Relaxed structures from a DFT study of GaEt3 adsorbed on hydroxylated bixbyite Y2O3(111), with 3.1 bridging OH per nm²

They can include metastable forms and reference structures, such as a clean host or a free molecule. Learned potentials proposed many of the starting structures, and made any amorphous part.

A slab (C6GaH27O78Y48), relaxed in r2SCAN+rVV10 with the first 49 atoms held:
160
Lattice="14.9658 0 0 -7.4829 12.9608 0 0 0 32" pbc="T T F"
H -1.825 3.313 5.002
H 5.525 9.718 5.001
H -3.696 12.884 5
H 0.259 6.599 5.153
H -1.896 9.438 5.152
H 1.629 9.884 5.155
O -1.912 3.443 5.949
O 5.454 9.578 5.948
O -3.539 12.895 5.947
O 0.044 6.606 6.089
O -1.782 9.615 6.089
O 1.737 9.692 6.09
O 3.625 6.319 6.573
O -3.821 6.657 6.573
O 0.195 12.936 6.573
O 10.947 0.073 6.771
O 9.253 3.142 6.771
O 2.075 3.438 6.77
O 5.58 3.372 6.772
O 7.615 6.438 6.772
O 9.425 9.44 6.77
Y -1.958 5.545 7.085
Y 3.656 8.487 7.086
Y -1.699 11.879 7.085
Y 3.739 2.058 7.239
Y 7.326 2.067 7.162
Y 11.31 2.204 7.24
Y 9.509 5.306 7.162
Y 5.612 5.577 7.162
Y 7.397 8.688 7.24
Y 1.765 5.472 7.426
Y -0.001 8.637 7.362
Y -3.624 8.691 7.426
Y 1.857 11.748 7.427
Y 0.221 2.395 7.503
Y -5.519 11.567 7.505
Y 5.295 11.95 7.504
O 1.839 0.818 7.775
O 13.335 1.179 7.775
O 7.274 10.954 7.776
O 5.481 0.798 8.087
O 11.531 4.343 8.086
O -0.264 4.528 8.118
O 5.435 7.81 8.087
O 3.69 10.464 8.118
O -3.429 10.92 8.118
O -1.657 7.545 8.301
O 1.773 7.75 8.301
O -0.12 10.617 8.302
O 7.569 2.317 9.306
O 5.7 5.243 9.31
O 9.174 5.397 9.308
O 11.026 1.927 9.476
O 3.64 2.446 9.478
O 7.779 8.582 9.48
O 2.054 5.16 9.644
O -4.035 8.606 9.643
O 1.991 12.15 9.643
O 0.23 2.15 9.732
O -5.742 11.682 9.736
O 5.501 12.075 9.736
Y 2.1 0.946 10.11
Y 13.093 1.344 10.111
Y 7.251 10.663 10.107
Y 5.615 1.34 10.189
Y 10.994 4.189 10.188
Y 5.845 7.416 10.19
Y 0.004 4.327 10.324
Y -3.743 10.788 10.325
Y 3.722 10.8 10.327
Y 7.485 4.316 10.36
Y 9.129 1.217 10.485
Y 3.975 4.44 10.489
Y 1.886 7.297 10.54
Y 9.353 7.295 10.488
Y -2.092 7.683 10.543
Y 0.214 10.941 10.53
O -0.209 6.491 10.921
O 1.958 9.526 10.905
O -1.758 9.906 10.914
O 4.023 0.02 11.007
O 12.931 3.471 11.003
O 5.485 9.452 11.025
O 7.185 0.067 11.184
O 11.323 6.19 11.189
O 3.962 6.705 11.215
O 5.782 3.228 11.392
O 9.273 3.391 11.391
O 7.399 6.331 11.386
O 13.181 0.86 12.341
O 1.642 1.105 12.345
O 7.601 10.972 12.355
O 0.274 4.112 12.519
O -4.057 10.656 12.531
O 3.767 11.099 12.547
O 9.538 0.824 12.577
O 3.43 4.287 12.595
O 9.482 7.837 12.589
O 1.689 7.464 12.833
O 0.183 10.656 12.835
O -1.824 7.804 12.859
Y -1.759 3.157 13.21
Y -0.178 6.237 13.176
Y 2.121 9.675 13.159
Y 5.654 9.89 13.202
Y -1.98 10.01 13.158
Y -3.869 12.9 13.216
Y -0.003 0.003 13.287
Y 3.634 6.367 13.433
Y -3.724 6.577 13.426
Y 0.083 12.911 13.428
Y 9.361 3.05 13.543
Y 5.458 3.316 13.544
Y 7.651 6.563 13.536
Y 11.313 0.141 13.578
Y 1.936 3.069 13.573
Y 9.183 9.72 13.579
O 7.351 2.193 13.917
O -2.053 5.195 13.864
O 9.401 5.261 13.917
O 5.715 5.49 13.887
O -1.951 12.147 13.868
O 3.808 1.967 14.088
O 11.357 2.309 14.086
O 4.007 8.6 14.054
O 7.265 8.666 14.078
O 5.763 11.914 14.535
O -0.051 2.027 14.556
O 1.774 5.208 14.643
O -5.7 11.978 14.556
O -3.902 8.726 14.695
O 1.998 12.011 14.674
H 0.787 9.278 15.11
H -0.282 2.04 15.489
H 5.834 11.672 15.464
H -5.593 12.165 15.493
H 1.781 5.393 15.587
H -3.734 8.739 15.641
H 1.948 11.75 15.598
H 0.969 7.681 15.775
Ga 3.407 8.554 15.907
C 1.339 8.711 15.88
H 3.984 5.91 15.951
H 6.298 9.635 16.274
H 4.048 11.004 16.334
C 3.948 6.76 16.645
C 4.234 10.081 16.898
H 4.994 6.873 16.953
C 0.879 9.286 17.227
C 5.729 9.897 17.174
H 1.184 10.33 17.338
H -0.207 9.251 17.359
H 2.033 6.269 17.598
H 6.197 10.782 17.627
H 3.702 10.213 17.846
C 3.095 6.361 17.854
H 5.894 9.072 17.872
H 1.324 8.744 18.064
H 3.404 5.41 18.299
H 3.15 7.116 18.643

A slab (C6GaH27O78Y48), relaxed in r2SCAN+rVV10 with the first 49 atoms held:
160
Lattice="14.9658 0 0 -7.4829 12.9608 0 0 0 32" pbc="T T F"
H -1.825 3.313 5.002
H 5.525 9.718 5.001
H -3.696 12.884 5
H 0.259 6.599 5.153
H -1.896 9.438 5.152
H 1.629 9.884 5.155
O -1.912 3.443 5.949
O 5.454 9.578 5.948
O -3.539 12.895 5.947
O 0.044 6.606 6.089
O -1.782 9.615 6.089
O 1.737 9.692 6.09
O 3.625 6.319 6.573
O -3.821 6.657 6.573
O 0.195 12.936 6.573
O 10.947 0.073 6.771
O 9.253 3.142 6.771
O 2.075 3.438 6.77
O 5.58 3.372 6.772
O 7.615 6.438 6.772
O 9.425 9.44 6.77
Y -1.958 5.545 7.085
Y 3.656 8.487 7.086
Y -1.699 11.879 7.085
Y 3.739 2.058 7.239
Y 7.326 2.067 7.162
Y 11.31 2.204 7.24
Y 9.509 5.306 7.162
Y 5.612 5.577 7.162
Y 7.397 8.688 7.24
Y 1.765 5.472 7.426
Y -0.001 8.637 7.362
Y -3.624 8.691 7.426
Y 1.857 11.748 7.427
Y 0.221 2.395 7.503
Y -5.519 11.567 7.505
Y 5.295 11.95 7.504
O 1.839 0.818 7.775
O 13.335 1.179 7.775
O 7.274 10.954 7.776
O 5.481 0.798 8.087
O 11.531 4.343 8.086
O -0.264 4.528 8.118
O 5.435 7.81 8.087
O 3.69 10.464 8.118
O -3.429 10.92 8.118
O -1.657 7.545 8.301
O 1.773 7.75 8.301
O -0.12 10.617 8.302
O 7.568 2.318 9.304
O 5.701 5.247 9.309
O 9.175 5.399 9.307
O 11.026 1.928 9.474
O 3.64 2.445 9.477
O 7.777 8.583 9.481
O 2.053 5.161 9.643
O -4.036 8.607 9.643
O 1.992 12.147 9.643
O 0.231 2.15 9.731
O -5.741 11.681 9.736
O 5.499 12.075 9.736
Y 2.101 0.944 10.109
Y 13.094 1.344 10.109
Y 7.25 10.664 10.108
Y 5.616 1.339 10.188
Y 10.994 4.191 10.188
Y 5.843 7.418 10.192
Y 0.006 4.324 10.323
Y -3.742 10.789 10.325
Y 3.722 10.799 10.33
Y 7.485 4.317 10.358
Y 9.129 1.218 10.479
Y 3.977 4.439 10.483
Y 1.884 7.292 10.539
Y 9.35 7.296 10.489
Y -2.096 7.685 10.54
Y 0.216 10.941 10.533
O -0.212 6.491 10.917
O 1.957 9.517 10.908
O -1.755 9.909 10.917
O 4.024 0.018 11.004
O 12.933 3.473 11
O 5.484 9.454 11.029
O 7.186 0.065 11.182
O 11.321 6.192 11.188
O 3.957 6.707 11.217
O 5.784 3.228 11.387
O 9.273 3.395 11.387
O 7.396 6.332 11.387
O 13.187 0.864 12.337
O 1.644 1.098 12.341
O 7.603 10.97 12.356
O 0.275 4.116 12.52
O -4.056 10.652 12.531
O 9.54 0.832 12.565
O 3.433 4.281 12.582
O 9.479 7.837 12.591
O 3.754 11.094 12.555
O 1.679 7.456 12.856
O -1.828 7.804 12.854
O 0.194 10.654 12.852
Y -1.756 3.154 13.207
Y -0.198 6.236 13.163
Y 2.122 9.656 13.157
Y 5.655 9.894 13.209
Y -1.979 10.012 13.16
Y -3.868 12.897 13.214
Y -0.002 0.002 13.288
Y 3.641 6.357 13.437
Y -3.729 6.577 13.426
Y 0.088 12.92 13.431
Y 9.362 3.052 13.539
Y 5.458 3.315 13.539
Y 7.65 6.563 13.537
Y 11.31 0.149 13.573
Y 1.944 3.062 13.565
Y 9.181 9.72 13.581
O 7.351 2.198 13.912
O -2.059 5.194 13.86
O 9.399 5.262 13.915
O 5.709 5.49 13.885
O -1.948 12.148 13.865
O 3.813 1.962 14.081
O 11.359 2.315 14.079
O 4.008 8.594 14.052
O 7.263 8.666 14.081
O 5.765 11.921 14.523
O -0.047 2.027 14.553
O -5.695 11.979 14.555
O 1.853 5.161 14.66
O -3.899 8.726 14.695
O 1.998 12.119 14.706
H 0.988 9.719 15.307
H -0.276 2.037 15.486
H 0.652 7.143 15.482
H 5.762 11.673 15.454
H -5.59 12.167 15.491
H 1.813 5.334 15.604
H -3.737 8.735 15.642
H 1.945 11.83 15.621
Ga 3.509 8.658 15.938
C 1.484 9.07 16.049
H 3.853 6.008 16.053
H 6.142 7.22 16.147
C 0.584 7.861 16.305
H -0.472 8.118 16.446
H 4.16 11.113 16.45
C 4.061 6.878 16.69
H 5.563 10.05 16.681
H 1.463 9.711 16.941
C 4.483 10.149 16.862
C 5.559 6.895 17.014
H 0.903 7.312 17.195
H 5.935 5.914 17.321
H 3.481 6.683 17.601
H 5.78 7.599 17.819
C 4.208 10.132 18.369
H 3.142 10.261 18.578
H 4.503 9.181 18.819
H 4.736 10.924 18.911

A slab (C6GaH27O78Y48), relaxed in r2SCAN+rVV10 with the first 49 atoms held:
160
Lattice="14.9658 0 0 -7.4829 12.9608 0 0 0 32" pbc="T T F"
H -1.825 3.313 5.002
H 5.525 9.718 5.001
H -3.696 12.884 5
H 0.259 6.599 5.153
H -1.896 9.438 5.152
H 1.629 9.884 5.155
O -1.912 3.443 5.949
O 5.454 9.578 5.948
O -3.539 12.895 5.947
O 0.044 6.606 6.089
O -1.782 9.615 6.089
O 1.737 9.692 6.09
O 3.625 6.319 6.573
O -3.821 6.657 6.573
O 0.195 12.936 6.573
O 10.947 0.073 6.771
O 9.253 3.142 6.771
O 2.075 3.438 6.77
O 5.58 3.372 6.772
O 7.615 6.438 6.772
O 9.425 9.44 6.77
Y -1.958 5.545 7.085
Y 3.656 8.487 7.086
Y -1.699 11.879 7.085
Y 3.739 2.058 7.239
Y 7.326 2.067 7.162
Y 11.31 2.204 7.24
Y 9.509 5.306 7.162
Y 5.612 5.577 7.162
Y 7.397 8.688 7.24
Y 1.765 5.472 7.426
Y -0.001 8.637 7.362
Y -3.624 8.691 7.426
Y 1.857 11.748 7.427
Y 0.221 2.395 7.503
Y -5.519 11.567 7.505
Y 5.295 11.95 7.504
O 1.839 0.818 7.775
O 13.335 1.179 7.775
O 7.274 10.954 7.776
O 5.481 0.798 8.087
O 11.531 4.343 8.086
O -0.264 4.528 8.118
O 5.435 7.81 8.087
O 3.69 10.464 8.118
O -3.429 10.92 8.118
O -1.657 7.545 8.301
O 1.773 7.75 8.301
O -0.12 10.617 8.302
O 7.568 2.319 9.305
O 5.702 5.244 9.309
O 9.176 5.399 9.307
O 11.026 1.928 9.474
O 3.64 2.445 9.477
O 7.779 8.584 9.48
O 2.054 5.157 9.642
O -4.033 8.608 9.644
O 1.992 12.148 9.643
O 0.23 2.148 9.731
O -5.741 11.682 9.737
O 5.497 12.074 9.737
Y 2.1 0.946 10.111
Y 13.093 1.343 10.109
Y 7.25 10.665 10.108
Y 5.616 1.339 10.188
Y 10.995 4.192 10.188
Y 5.846 7.418 10.19
Y 0.005 4.323 10.322
Y -3.741 10.789 10.326
Y 3.72 10.798 10.333
Y 7.486 4.318 10.36
Y 9.129 1.218 10.478
Y 3.977 4.437 10.486
Y 1.887 7.291 10.532
Y 9.354 7.297 10.489
Y -2.091 7.685 10.543
Y 0.217 10.943 10.534
O -0.213 6.486 10.914
O 1.955 9.521 10.912
O -1.754 9.909 10.92
O 4.022 0.021 11.007
O 12.932 3.471 11.001
O 5.484 9.454 11.028
O 7.186 0.066 11.182
O 11.324 6.193 11.189
O 3.964 6.7 11.208
O 5.782 3.227 11.389
O 9.274 3.395 11.388
O 7.401 6.333 11.386
O 13.185 0.861 12.338
O 1.642 1.108 12.348
O 7.603 10.973 12.356
O 0.276 4.109 12.518
O -4.054 10.656 12.533
O 9.54 0.831 12.564
O 3.428 4.282 12.591
O 9.483 7.839 12.591
O 3.745 11.089 12.562
O 1.691 7.449 12.813
O -1.818 7.805 12.859
O 0.194 10.659 12.852
Y -1.758 3.155 13.208
Y -0.182 6.229 13.164
Y 2.11 9.648 13.164
Y 5.654 9.892 13.208
Y -1.977 10.014 13.163
Y -3.868 12.901 13.217
Y -0.002 0.003 13.291
Y 3.644 6.362 13.423
Y -3.723 6.579 13.425
Y 0.087 12.921 13.431
Y 9.363 3.053 13.54
Y 5.458 3.314 13.54
Y 7.653 6.564 13.537
Y 11.309 0.148 13.572
Y 1.937 3.068 13.576
Y 9.183 9.721 13.58
O 7.352 2.199 13.914
O -2.053 5.194 13.86
O 9.404 5.263 13.915
O 5.716 5.486 13.874
O -1.948 12.152 13.866
O 4.018 8.583 14.038
O 3.807 1.968 14.091
O 11.358 2.314 14.081
O 7.265 8.668 14.08
O 5.763 11.919 14.528
O -0.05 2.03 14.558
O 1.785 5.227 14.645
O -5.696 11.98 14.556
O -3.897 8.728 14.694
O 1.994 12.119 14.716
H 1.021 8.198 15.041
H -0.286 2.038 15.49
H 5.761 11.67 15.459
H -5.589 12.169 15.493
H 1.783 5.416 15.588
H -3.734 8.737 15.642
H 1.955 11.885 15.646
H 1.13 9.811 15.754
Ga 3.508 8.564 15.926
C 1.46 8.768 15.877
H 4.001 5.929 15.999
H 6.218 7.266 16.157
H 4.08 11.041 16.374
C 4.147 6.801 16.652
H 5.48 10.008 16.708
C 4.394 10.104 16.849
C 5.636 6.894 17.006
C 0.858 8.22 17.177
H -0.231 8.321 17.222
H 6.059 5.931 17.309
H 1.091 7.159 17.301
H 3.564 6.564 17.55
H 5.8 7.598 17.826
H 1.265 8.73 18.053
C 4.069 10.162 18.345
H 3.004 10.344 18.509
H 4.309 9.219 18.844
H 4.612 10.953 18.872

The free adsorbate (C6GaH15), relaxed in r2SCAN+rVV10:
22
C6GaH15
Ga 0.063 0.18 -0.373
C -2.607 0.686 0.574
C -1.871 0.341 -0.73
H -3.687 0.771 0.425
H -2.451 -0.077 1.342
H -2.267 1.637 0.992
H -2.062 1.113 -1.48
H -2.257 -0.599 -1.133
C 2.705 1.508 -0.151
C 1.265 1.722 -0.618
H 3.178 0.677 -0.679
H 3.33 2.391 -0.311
H 2.749 1.27 0.914
H 0.815 2.579 -0.105
H 1.241 1.991 -1.681
C -0.224 -2.673 0.367
C 0.766 -1.509 0.363
H -0.547 -2.927 -0.645
H 0.201 -3.579 0.807
H -1.127 -2.431 0.933
H 1.675 -1.773 -0.19
H 1.114 -1.297 1.381
